Relaxed structures from a DFT study of Re at the Σ11 (332)[1-10] symmetric tilt grain boundary in bcc Mo

They can include metastable forms and reference structures, such as a clean host or a free molecule. Learned potentials proposed many of the starting structures, and made any amorphous part.

A periodic cell (Mo151Re), relaxed in r2SCAN with the first 24 atoms held:
152
Lattice="8.9117 5.225 0 -8.9117 5.225 0 0 0 25.9668" pbc="T T T"
Mo 0 1.098 0.653
Mo -4.456 6.323 0.653
Mo 0 6.323 0.653
Mo 4.456 6.323 0.653
Mo -6.684 4.911 0.96
Mo -2.228 4.911 0.96
Mo 2.228 4.911 0.96
Mo 6.684 4.911 0.96
Mo -4.456 3.46 1.868
Mo 0 3.46 1.868
Mo 4.456 3.46 1.868
Mo 0 8.685 1.868
Mo 0 0.848 24.099
Mo -4.456 6.073 24.099
Mo 0 6.073 24.099
Mo 4.456 6.073 24.099
Mo -2.228 2.299 25.007
Mo 2.228 2.299 25.007
Mo -2.228 7.524 25.007
Mo 2.228 7.524 25.007
Mo -4.456 3.711 25.314
Mo 0 3.711 25.314
Mo 4.456 3.711 25.314
Mo 0 8.936 25.314
Mo -2.228 2.034 2.456
Mo 2.227 2.034 2.454
Mo -2.228 7.259 2.455
Mo 2.228 7.259 2.454
Mo 0.001 0.591 3.149
Mo -4.455 5.816 3.149
Mo 0.001 5.816 3.149
Mo 4.456 5.816 3.149
Mo -6.683 4.41 3.786
Mo -2.227 4.41 3.785
Mo 2.228 4.41 3.786
Mo 6.684 4.41 3.787
Mo -4.455 2.98 4.494
Mo 0.001 2.98 4.494
Mo 4.455 2.979 4.493
Mo 0.002 8.204 4.493
Mo -2.224 1.559 5.142
Mo 2.232 1.558 5.143
Mo -2.224 6.783 5.141
Mo 2.231 6.783 5.143
Mo 0.002 0.131 5.821
Mo -4.453 5.355 5.821
Mo 0.001 5.355 5.821
Mo 4.458 5.356 5.821
Mo -6.679 3.932 6.494
Mo -2.224 3.929 6.493
Mo 2.231 3.932 6.494
Mo 6.688 3.932 6.487
Mo 0.006 2.506 7.164
Mo -4.448 7.734 7.164
Mo 0.003 7.734 7.165
Mo 4.46 7.731 7.164
Mo -6.678 6.305 7.842
Mo -2.224 6.304 7.845
Mo 2.23 6.306 7.842
Mo 6.688 6.302 7.844
Mo -4.446 4.884 8.493
Mo 0.003 4.884 8.493
Mo 4.462 4.885 8.493
Mo 0.008 10.11 8.493
Mo -2.221 3.444 9.198
Mo 2.234 3.453 9.201
Mo -2.221 8.677 9.207
Mo 2.236 8.678 9.202
Mo 0.008 2.045 9.835
Mo -4.458 7.269 9.832
Mo 0.014 7.27 9.832
Mo 4.459 7.27 9.836
Mo -6.665 5.831 10.536
Mo -2.22 5.839 10.523
Mo 2.225 5.83 10.535
Mo 6.692 5.827 10.535
Mo -4.444 4.407 11.126
Mo 0.005 4.407 11.127
Mo 4.461 4.409 11.123
Mo 0.011 9.634 11.123
Re -2.224 8.207 11.926
Mo -2.224 2.948 12.006
Mo 2.241 2.943 12.011
Mo 2.224 8.169 12.012
Mo 0.011 1.53 12.335
Mo -4.414 6.768 12.336
Mo -0.029 6.767 12.335
Mo 4.456 6.754 12.334
Mo -4.462 4.113 13.635
Mo 0 4.112 13.635
Mo 4.476 4.094 13.635
Mo -0.028 9.318 13.635
Mo -6.692 5.513 13.919
Mo -2.229 5.52 13.919
Mo 2.234 5.514 13.921
Mo 6.683 5.513 13.913
Mo -0.005 1.736 14.857
Mo -4.475 6.955 14.866
Mo 0.012 6.955 14.866
Mo 4.454 6.961 14.857
Mo -2.23 3.175 15.43
Mo 2.227 3.176 15.43
Mo -2.231 8.389 15.425
Mo 2.224 8.401 15.43
Mo -4.459 4.618 16.132
Mo 0 4.618 16.132
Mo 4.457 4.618 16.129
Mo -0.004 9.843 16.129
Mo -6.691 6.029 16.767
Mo -2.231 6.029 16.764
Mo 2.228 6.029 16.767
Mo 6.68 6.027 16.763
Mo -0.002 2.237 17.474
Mo -4.457 7.463 17.477
Mo -0.001 7.462 17.476
Mo 4.455 7.462 17.474
Mo -2.231 3.661 18.122
Mo 2.226 3.662 18.122
Mo -2.23 8.885 18.122
Mo 2.225 8.886 18.122
Mo -4.457 5.092 18.8
Mo -0.001 5.091 18.8
Mo 4.455 5.092 18.8
Mo -0.002 10.316 18.8
Mo -6.686 6.519 19.474
Mo -2.229 6.519 19.474
Mo 2.227 6.519 19.474
Mo 6.682 6.519 19.473
Mo -4.458 2.722 20.146
Mo -0.002 2.722 20.146
Mo 4.454 2.722 20.147
Mo -0.001 7.947 20.147
Mo -6.684 4.152 20.823
Mo -2.229 4.152 20.823
Mo 2.227 4.152 20.823
Mo 6.683 4.152 20.823
Mo -0.002 0.352 21.473
Mo -4.458 5.577 21.473
Mo -0.002 5.577 21.473
Mo 4.454 5.577 21.473
Mo -2.228 1.784 22.181
Mo 2.228 1.784 22.181
Mo -2.228 7.009 22.181
Mo 2.228 7.009 22.181
Mo -4.457 3.194 22.817
Mo -0.001 3.195 22.817
Mo 4.455 3.195 22.817
Mo -0.001 8.42 22.817
Mo -6.684 4.641 23.513
Mo -2.229 4.641 23.513
Mo 2.227 4.641 23.513
Mo 6.683 4.641 23.512

A slab (Mo151Re), relaxed in r2SCAN with the first 24 atoms held:
152
Lattice="8.9117 5.225 0 -8.9117 5.225 0 0 0 37.54" pbc="T T F"
Mo -0.002 0.821 16.909
Mo -4.458 6.046 16.909
Mo -0.002 6.046 16.909
Mo 4.454 6.046 16.909
Mo -2.23 2.281 17.808
Mo 2.226 2.281 17.808
Mo -2.23 7.506 17.808
Mo 2.226 7.506 17.808
Mo -4.458 3.699 18.123
Mo -0.002 3.699 18.123
Mo 4.454 3.699 18.123
Mo -0.002 8.924 18.123
Mo -0.002 1.111 19.419
Mo -4.458 6.336 19.419
Mo -0.002 6.336 19.419
Mo 4.454 6.336 19.419
Mo -6.686 4.928 19.713
Mo -2.23 4.928 19.713
Mo 2.226 4.928 19.713
Mo 6.682 4.928 19.713
Mo -4.458 3.476 20.641
Mo -0.002 3.476 20.641
Mo 4.454 3.476 20.641
Mo -0.002 8.701 20.641
Mo -4.458 4.198 6.487
Mo -0.002 4.197 6.487
Mo 4.454 4.198 6.487
Mo -0.002 9.422 6.487
Mo -6.687 5.539 7.046
Mo -2.231 5.539 7.046
Mo 2.225 5.539 7.046
Mo 6.681 5.539 7.046
Mo -0.002 1.806 7.62
Mo -4.458 7.031 7.62
Mo -0.002 7.031 7.62
Mo 4.454 7.031 7.62
Mo -2.228 3.153 8.18
Mo 2.228 3.154 8.18
Mo -2.228 8.378 8.18
Mo 2.228 8.378 8.18
Mo -4.457 4.621 8.91
Mo -0.001 4.62 8.91
Mo 4.455 4.621 8.91
Mo -0.001 9.845 8.91
Mo -6.685 6.009 9.569
Mo -2.229 6.009 9.569
Mo 2.227 6.009 9.569
Mo 6.682 6.009 9.569
Mo 0 2.243 10.252
Mo -4.456 7.468 10.252
Mo 0 7.468 10.252
Mo 4.455 7.468 10.252
Mo -2.231 3.653 10.927
Mo 2.225 3.653 10.927
Mo -2.231 8.878 10.927
Mo 2.225 8.878 10.927
Mo -4.457 5.083 11.63
Mo -0.001 5.083 11.63
Mo 4.455 5.083 11.63
Mo -0.001 10.308 11.63
Mo -6.686 6.515 12.287
Mo -2.231 6.515 12.287
Mo 2.225 6.515 12.287
Mo 6.681 6.515 12.287
Mo -4.459 2.719 12.956
Mo -0.003 2.719 12.956
Mo 4.453 2.719 12.956
Mo -0.003 7.944 12.956
Mo -6.686 4.138 13.64
Mo -2.23 4.138 13.64
Mo 2.226 4.138 13.64
Mo 6.682 4.138 13.64
Mo -0.003 0.335 14.276
Mo -4.459 5.56 14.276
Mo -0.003 5.56 14.276
Mo 4.453 5.56 14.276
Mo -2.23 1.765 14.979
Mo 2.225 1.765 14.979
Mo -2.23 6.99 14.979
Mo 2.225 6.99 14.979
Mo -4.459 3.173 15.62
Mo -0.003 3.173 15.62
Mo 4.453 3.173 15.62
Mo -0.003 8.398 15.62
Mo -6.687 4.621 16.31
Mo -2.231 4.621 16.31
Mo 2.225 4.621 16.31
Mo 6.681 4.621 16.31
Mo -2.231 2.046 21.228
Mo 2.225 2.045 21.228
Mo -2.231 7.27 21.228
Mo 2.225 7.271 21.228
Mo -0.003 0.598 21.921
Mo -4.459 5.823 21.921
Mo -0.004 5.823 21.921
Mo 4.452 5.823 21.92
Mo -6.686 4.415 22.561
Mo -2.23 4.415 22.562
Mo 2.225 4.415 22.56
Mo 6.682 4.415 22.56
Mo -4.459 2.986 23.265
Mo -0.003 2.985 23.266
Mo 4.453 2.984 23.264
Mo -0.003 8.21 23.266
Mo -2.23 1.565 23.898
Mo 2.225 1.563 23.898
Mo -2.23 6.788 23.899
Mo 2.225 6.79 23.898
Mo -0.003 0.143 24.584
Mo -4.459 5.368 24.585
Mo -0.003 5.369 24.584
Mo 4.453 5.371 24.578
Mo -6.687 3.939 25.256
Mo -2.231 3.939 25.256
Mo 2.224 3.94 25.252
Mo 6.682 3.94 25.252
Mo 0 2.509 25.912
Mo -4.458 7.732 25.907
Mo -0.003 7.734 25.912
Mo 4.454 7.733 25.91
Mo -6.686 6.3 26.614
Mo -2.232 6.3 26.614
Mo 2.224 6.301 26.615
Mo 6.682 6.301 26.615
Mo -4.457 4.885 27.294
Mo -0.001 4.895 27.293
Mo 4.455 4.893 27.274
Mo 0 10.12 27.293
Mo -2.231 3.431 27.976
Mo 2.227 3.434 27.968
Mo -2.231 8.659 27.968
Mo 2.227 8.656 27.976
Mo 0.004 2.049 28.633
Mo -4.457 7.264 28.618
Mo -0.007 7.275 28.633
Mo 4.455 7.265 28.628
Mo -6.678 5.803 29.37
Mo -2.235 5.803 29.37
Mo 2.224 5.797 29.369
Mo 6.688 5.797 29.368
Mo -4.458 4.449 29.93
Mo -0.004 4.459 29.923
Re 4.454 4.463 29.88
Mo 0 9.684 29.922
Mo -2.237 2.96 30.499
Mo 2.241 2.991 30.487
Mo -2.247 8.216 30.488
Mo 2.232 8.184 30.498
Mo 4.453 6.789 31.047
Mo -4.458 6.897 31.044
Mo -0.006 1.629 31.053
Mo 0.002 6.855 31.052

A slab (Mo151Re), relaxed in r2SCAN with the first 24 atoms held:
152
Lattice="8.9117 5.225 0 -8.9117 5.225 0 0 0 37.54" pbc="T T F"
Mo -0.002 0.821 16.909
Mo -4.458 6.046 16.909
Mo -0.002 6.046 16.909
Mo 4.454 6.046 16.909
Mo -2.23 2.281 17.808
Mo 2.226 2.281 17.808
Mo -2.23 7.506 17.808
Mo 2.226 7.506 17.808
Mo -4.458 3.699 18.123
Mo -0.002 3.699 18.123
Mo 4.454 3.699 18.123
Mo -0.002 8.924 18.123
Mo -0.002 1.111 19.419
Mo -4.458 6.336 19.419
Mo -0.002 6.336 19.419
Mo 4.454 6.336 19.419
Mo -6.686 4.928 19.713
Mo -2.23 4.928 19.713
Mo 2.226 4.928 19.713
Mo 6.682 4.928 19.713
Mo -4.458 3.476 20.641
Mo -0.002 3.476 20.641
Mo 4.454 3.476 20.641
Mo -0.002 8.701 20.641
Mo -4.458 4.197 6.486
Mo -0.002 4.197 6.486
Mo 4.453 4.197 6.486
Mo -0.002 9.422 6.486
Mo -6.687 5.539 7.045
Mo -2.231 5.539 7.045
Mo 2.225 5.539 7.045
Mo 6.681 5.539 7.045
Mo -0.002 1.805 7.619
Mo -4.458 7.03 7.619
Mo -0.002 7.03 7.619
Mo 4.454 7.03 7.619
Mo -2.228 3.153 8.179
Mo 2.228 3.153 8.179
Mo -2.228 8.378 8.179
Mo 2.228 8.378 8.179
Mo -4.457 4.62 8.909
Mo -0.001 4.62 8.909
Mo 4.455 4.62 8.909
Mo -0.001 9.845 8.909
Mo -6.685 6.009 9.569
Mo -2.229 6.008 9.569
Mo 2.226 6.008 9.569
Mo 6.682 6.008 9.569
Mo 0 2.242 10.251
Mo -4.456 7.467 10.251
Mo 0 7.467 10.251
Mo 4.455 7.467 10.251
Mo -2.231 3.653 10.927
Mo 2.225 3.653 10.927
Mo -2.231 8.878 10.927
Mo 2.225 8.878 10.927
Mo -4.457 5.083 11.63
Mo -0.001 5.083 11.63
Mo 4.455 5.083 11.63
Mo -0.001 10.308 11.63
Mo -6.686 6.515 12.287
Mo -2.231 6.514 12.286
Mo 2.225 6.514 12.287
Mo 6.681 6.514 12.287
Mo -4.459 2.719 12.956
Mo -0.003 2.719 12.955
Mo 4.453 2.719 12.955
Mo -0.003 7.944 12.955
Mo -6.686 4.138 13.64
Mo -2.23 4.138 13.64
Mo 2.226 4.138 13.64
Mo 6.682 4.138 13.64
Mo -0.003 0.334 14.275
Mo -4.459 5.559 14.275
Mo -0.003 5.559 14.275
Mo 4.453 5.559 14.275
Mo -2.23 1.765 14.979
Mo 2.225 1.765 14.979
Mo -2.23 6.99 14.979
Mo 2.225 6.99 14.979
Mo -4.459 3.173 15.619
Mo -0.003 3.173 15.619
Mo 4.453 3.173 15.62
Mo -0.003 8.398 15.62
Mo -6.687 4.621 16.31
Mo -2.231 4.621 16.31
Mo 2.225 4.621 16.31
Mo 6.681 4.621 16.31
Mo -2.231 2.046 21.228
Mo 2.225 2.046 21.227
Mo -2.231 7.27 21.228
Mo 2.225 7.27 21.228
Mo -0.004 0.598 21.92
Mo -4.459 5.823 21.921
Mo -0.003 5.823 21.921
Mo 4.453 5.823 21.921
Mo -6.687 4.416 22.562
Mo -2.231 4.415 22.561
Mo 2.226 4.416 22.562
Mo 6.681 4.416 22.561
Mo -4.46 2.986 23.266
Mo -0.002 2.986 23.267
Mo 4.452 2.985 23.264
Mo -0.002 8.211 23.265
Mo -2.229 1.565 23.899
Mo 2.225 1.564 23.898
Mo -2.23 6.789 23.896
Mo 2.226 6.789 23.898
Mo -0.002 0.146 24.585
Mo -4.46 5.368 24.585
Mo -0.003 5.368 24.584
Mo 4.452 5.371 24.585
Mo 6.681 3.943 25.248
Mo -6.686 3.942 25.257
Mo -2.231 3.941 25.254
Mo 2.226 3.942 25.257
Mo 0 2.507 25.913
Mo -4.46 7.732 25.909
Mo 0.001 7.732 25.909
Mo 4.453 7.732 25.913
Mo -6.685 6.305 26.615
Mo -2.231 6.301 26.608
Mo 2.223 6.305 26.615
Mo 6.681 6.307 26.616
Mo -4.455 4.893 27.294
Mo -0.002 4.893 27.293
Mo 4.456 4.893 27.296
Mo -0.001 10.118 27.297
Mo -2.23 8.666 27.936
Mo -2.23 3.424 27.971
Mo 2.227 3.44 27.977
Mo 2.226 8.665 27.976
Mo 0.001 2.044 28.634
Mo -4.466 7.271 28.624
Mo 0.007 7.272 28.625
Mo 4.452 7.269 28.634
Mo -6.673 5.804 29.366
Mo -2.228 5.791 29.357
Mo 2.216 5.804 29.364
Mo 6.684 5.776 29.371
Mo -4.455 4.468 29.93
Mo -0.005 4.468 29.93
Mo 4.458 4.465 29.939
Mo -0.007 9.689 29.939
Re -2.232 8.153 30.4
Mo -2.23 2.962 30.489
Mo 2.234 2.965 30.496
Mo 2.216 8.19 30.495
Mo 0.003 1.634 31.058
Mo -4.422 6.889 31.068
Mo -0.037 6.889 31.067
Mo 4.447 6.859 31.058

A slab (Mo151Re), relaxed in r2SCAN with the first 24 atoms held:
152
Lattice="8.9117 5.225 0 -8.9117 5.225 0 0 0 37.54" pbc="T T F"
Mo -0.002 0.821 16.909
Mo -4.458 6.046 16.909
Mo -0.002 6.046 16.909
Mo 4.454 6.046 16.909
Mo -2.23 2.281 17.808
Mo 2.226 2.281 17.808
Mo -2.23 7.506 17.808
Mo 2.226 7.506 17.808
Mo -4.458 3.699 18.123
Mo -0.002 3.699 18.123
Mo 4.454 3.699 18.123
Mo -0.002 8.924 18.123
Mo -0.002 1.111 19.419
Mo -4.458 6.336 19.419
Mo -0.002 6.336 19.419
Mo 4.454 6.336 19.419
Mo -6.686 4.928 19.713
Mo -2.23 4.928 19.713
Mo 2.226 4.928 19.713
Mo 6.682 4.928 19.713
Mo -4.458 3.476 20.641
Mo -0.002 3.476 20.641
Mo 4.454 3.476 20.641
Mo -0.002 8.701 20.641
Mo -4.458 4.197 6.486
Mo -0.002 4.197 6.486
Mo 4.453 4.197 6.486
Mo -0.002 9.422 6.486
Mo -6.687 5.539 7.046
Mo -2.231 5.539 7.046
Mo 2.225 5.539 7.046
Mo 6.681 5.539 7.046
Mo -0.002 1.806 7.62
Mo -4.458 7.03 7.62
Mo -0.002 7.03 7.62
Mo 4.454 7.03 7.62
Mo -2.228 3.153 8.18
Mo 2.228 3.153 8.18
Mo -2.228 8.378 8.18
Mo 2.228 8.378 8.18
Mo -4.457 4.62 8.91
Mo -0.001 4.62 8.91
Mo 4.455 4.62 8.91
Mo -0.001 9.845 8.91
Mo -6.685 6.009 9.569
Mo -2.229 6.009 9.569
Mo 2.226 6.009 9.569
Mo 6.682 6.009 9.569
Mo 0 2.243 10.251
Mo -4.456 7.468 10.251
Mo 0 7.467 10.251
Mo 4.455 7.467 10.251
Mo -2.231 3.653 10.927
Mo 2.225 3.653 10.927
Mo -2.231 8.878 10.927
Mo 2.225 8.878 10.927
Mo -4.457 5.083 11.63
Mo -0.001 5.083 11.63
Mo 4.455 5.083 11.63
Mo -0.001 10.308 11.63
Mo -6.686 6.515 12.287
Mo -2.231 6.515 12.287
Mo 2.225 6.515 12.287
Mo 6.681 6.515 12.287
Mo -4.459 2.719 12.956
Mo -0.003 2.719 12.956
Mo 4.453 2.719 12.956
Mo -0.003 7.944 12.956
Mo -6.686 4.138 13.64
Mo -2.23 4.138 13.64
Mo 2.226 4.138 13.64
Mo 6.682 4.138 13.64
Mo -0.003 0.335 14.275
Mo -4.459 5.559 14.276
Mo -0.003 5.559 14.276
Mo 4.453 5.559 14.275
Mo -2.23 1.765 14.979
Mo 2.225 1.765 14.979
Mo -2.23 6.99 14.979
Mo 2.225 6.99 14.979
Mo -4.459 3.173 15.619
Mo -0.003 3.173 15.619
Mo 4.453 3.173 15.62
Mo -0.003 8.398 15.62
Mo -6.687 4.621 16.31
Mo -2.231 4.621 16.31
Mo 2.225 4.621 16.31
Mo 6.681 4.621 16.31
Mo -2.231 2.046 21.228
Mo 2.225 2.046 21.228
Mo -2.231 7.27 21.23
Mo 2.225 7.271 21.228
Mo -0.003 0.598 21.921
Mo -4.46 5.823 21.92
Mo -0.002 5.823 21.92
Mo 4.452 5.823 21.921
Mo -6.686 4.416 22.561
Mo -2.23 4.415 22.561
Mo 2.225 4.416 22.562
Mo 6.681 4.417 22.56
Mo -4.46 2.986 23.266
Mo -0.003 2.986 23.265
Mo 4.452 2.986 23.266
Mo -0.002 8.211 23.266
Mo -2.23 1.564 23.898
Mo 2.226 1.565 23.899
Mo -2.23 6.791 23.893
Mo 2.226 6.79 23.899
Mo -0.002 0.144 24.583
Mo -4.457 5.371 24.585
Mo -0.005 5.371 24.585
Mo 4.452 5.369 24.583
Mo -6.685 3.942 25.257
Mo -2.231 3.941 25.252
Mo 2.224 3.942 25.256
Mo 6.681 3.94 25.255
Mo -0.003 2.508 25.909
Mo -4.457 7.733 25.909
Mo -0.002 7.734 25.909
Mo 4.456 7.732 25.909
Mo -6.686 6.305 26.613
Mo -2.231 6.301 26.621
Mo 2.224 6.305 26.613
Mo 6.681 6.298 26.609
Mo -4.454 4.895 27.29
Mo -0.003 4.895 27.29
Mo 4.455 4.893 27.292
Mo 0 10.118 27.292
Mo -2.23 3.431 27.965
Mo 2.224 3.438 27.971
Mo -2.229 8.659 27.967
Mo 2.229 8.663 27.971
Mo -0.001 2.046 28.627
Mo -4.458 7.273 28.625
Mo 0 7.273 28.625
Mo 4.455 7.271 28.627
Re -2.228 5.795 29.346
Mo -6.685 5.801 29.366
Mo 2.23 5.801 29.366
Mo 6.684 5.798 29.367
Mo -4.445 4.462 29.909
Mo -0.014 4.462 29.908
Mo 4.452 4.458 29.926
Mo 0.001 9.683 29.926
Mo -2.23 2.985 30.482
Mo 2.234 2.964 30.493
Mo -2.23 8.175 30.479
Mo 2.216 8.19 30.493
Mo -4.436 6.84 31.045
Mo -0.024 6.839 31.045
Mo -0.003 1.638 31.051
Mo 4.456 6.864 31.051

A slab (Mo151Re), relaxed in r2SCAN with the first 24 atoms held:
152
Lattice="8.9117 5.225 0 -8.9117 5.225 0 0 0 37.54" pbc="T T F"
Mo -0.002 0.821 16.909
Mo -4.458 6.046 16.909
Mo -0.002 6.046 16.909
Mo 4.454 6.046 16.909
Mo -2.23 2.281 17.808
Mo 2.226 2.281 17.808
Mo -2.23 7.506 17.808
Mo 2.226 7.506 17.808
Mo -4.458 3.699 18.123
Mo -0.002 3.699 18.123
Mo 4.454 3.699 18.123
Mo -0.002 8.924 18.123
Mo -0.002 1.111 19.419
Mo -4.458 6.336 19.419
Mo -0.002 6.336 19.419
Mo 4.454 6.336 19.419
Mo -6.686 4.928 19.713
Mo -2.23 4.928 19.713
Mo 2.226 4.928 19.713
Mo 6.682 4.928 19.713
Mo -4.458 3.476 20.641
Mo -0.002 3.476 20.641
Mo 4.454 3.476 20.641
Mo -0.002 8.701 20.641
Mo -4.458 4.197 6.487
Mo -0.002 4.197 6.487
Mo 4.454 4.197 6.487
Mo -0.002 9.422 6.487
Mo -6.687 5.539 7.046
Mo -2.231 5.539 7.046
Mo 2.225 5.539 7.046
Mo 6.681 5.539 7.046
Mo -0.002 1.806 7.62
Mo -4.458 7.031 7.62
Mo -0.002 7.031 7.62
Mo 4.454 7.031 7.62
Mo -2.228 3.153 8.18
Mo 2.228 3.153 8.18
Mo -2.228 8.378 8.18
Mo 2.228 8.378 8.18
Mo -4.457 4.62 8.91
Mo -0.001 4.62 8.91
Mo 4.455 4.62 8.91
Mo -0.001 9.845 8.91
Mo -6.685 6.009 9.569
Mo -2.229 6.009 9.569
Mo 2.226 6.009 9.569
Mo 6.682 6.009 9.569
Mo 0 2.243 10.252
Mo -4.456 7.468 10.252
Mo 0 7.468 10.252
Mo 4.456 7.468 10.251
Mo -2.231 3.653 10.927
Mo 2.225 3.653 10.927
Mo -2.231 8.878 10.927
Mo 2.225 8.878 10.927
Mo -4.457 5.083 11.63
Mo -0.001 5.083 11.63
Mo 4.455 5.083 11.63
Mo -0.001 10.308 11.63
Mo -6.686 6.515 12.287
Mo -2.231 6.515 12.287
Mo 2.225 6.515 12.287
Mo 6.681 6.515 12.287
Mo -4.459 2.719 12.956
Mo -0.003 2.719 12.956
Mo 4.453 2.719 12.956
Mo -0.003 7.944 12.956
Mo -6.686 4.138 13.64
Mo -2.23 4.138 13.64
Mo 2.226 4.138 13.64
Mo 6.682 4.138 13.64
Mo -0.003 0.335 14.276
Mo -4.459 5.559 14.276
Mo -0.003 5.559 14.276
Mo 4.453 5.559 14.275
Mo -2.23 1.765 14.979
Mo 2.225 1.765 14.979
Mo -2.23 6.99 14.979
Mo 2.226 6.99 14.979
Mo -4.459 3.173 15.62
Mo -0.003 3.173 15.62
Mo 4.453 3.173 15.619
Mo -0.003 8.398 15.62
Mo -6.687 4.621 16.31
Mo -2.231 4.621 16.31
Mo 2.225 4.621 16.31
Mo 6.681 4.621 16.31
Mo -2.231 2.046 21.228
Mo 2.225 2.046 21.228
Mo -2.231 7.271 21.228
Mo 2.225 7.271 21.228
Mo -0.004 0.599 21.921
Mo -4.459 5.824 21.921
Mo -0.003 5.824 21.921
Mo 4.452 5.824 21.921
Mo -6.686 4.416 22.561
Mo -2.231 4.416 22.562
Mo 2.225 4.416 22.561
Mo 6.681 4.416 22.56
Mo -4.459 2.987 23.266
Mo -0.004 2.986 23.266
Mo 4.452 2.986 23.267
Mo -0.003 8.211 23.267
Mo -2.23 1.565 23.9
Mo 2.224 1.564 23.897
Mo -2.229 6.789 23.897
Mo 2.225 6.79 23.9
Mo -0.003 0.145 24.584
Mo -4.459 5.37 24.584
Mo -0.003 5.37 24.584
Mo 4.453 5.372 24.582
Mo -6.686 3.941 25.256
Mo -2.232 3.941 25.256
Mo 2.223 3.942 25.254
Mo 6.683 3.942 25.254
Mo -0.002 2.51 25.912
Mo -4.458 7.738 25.895
Mo -0.001 7.735 25.912
Mo 4.454 7.736 25.912
Mo -6.688 6.304 26.613
Mo -2.23 6.304 26.613
Mo 2.224 6.303 26.613
Mo 6.681 6.303 26.613
Mo -4.456 4.892 27.298
Mo -0.005 4.896 27.291
Mo 4.455 4.898 27.285
Mo 0.004 10.121 27.291
Mo -2.233 3.437 27.974
Mo 2.223 3.435 27.972
Mo -2.227 8.661 27.972
Mo 2.229 8.662 27.974
Mo 0 2.047 28.631
Mo -4.457 7.28 28.604
Mo -0.002 7.272 28.631
Mo 4.455 7.265 28.629
Mo -6.689 5.797 29.377
Mo -2.222 5.798 29.378
Mo 2.229 5.799 29.359
Mo 6.682 5.798 29.36
Mo -4.458 4.461 29.947
Mo -0.001 4.456 29.923
Mo 4.454 4.468 29.927
Mo -0.003 9.681 29.924
Mo -2.234 2.96 30.49
Mo 2.224 2.96 30.51
Mo -2.23 8.183 30.51
Mo 2.228 8.184 30.49
Re -4.459 6.891 30.972
Mo -0.007 1.627 31.059
Mo 4.453 6.842 31.061
Mo 0.003 6.851 31.059
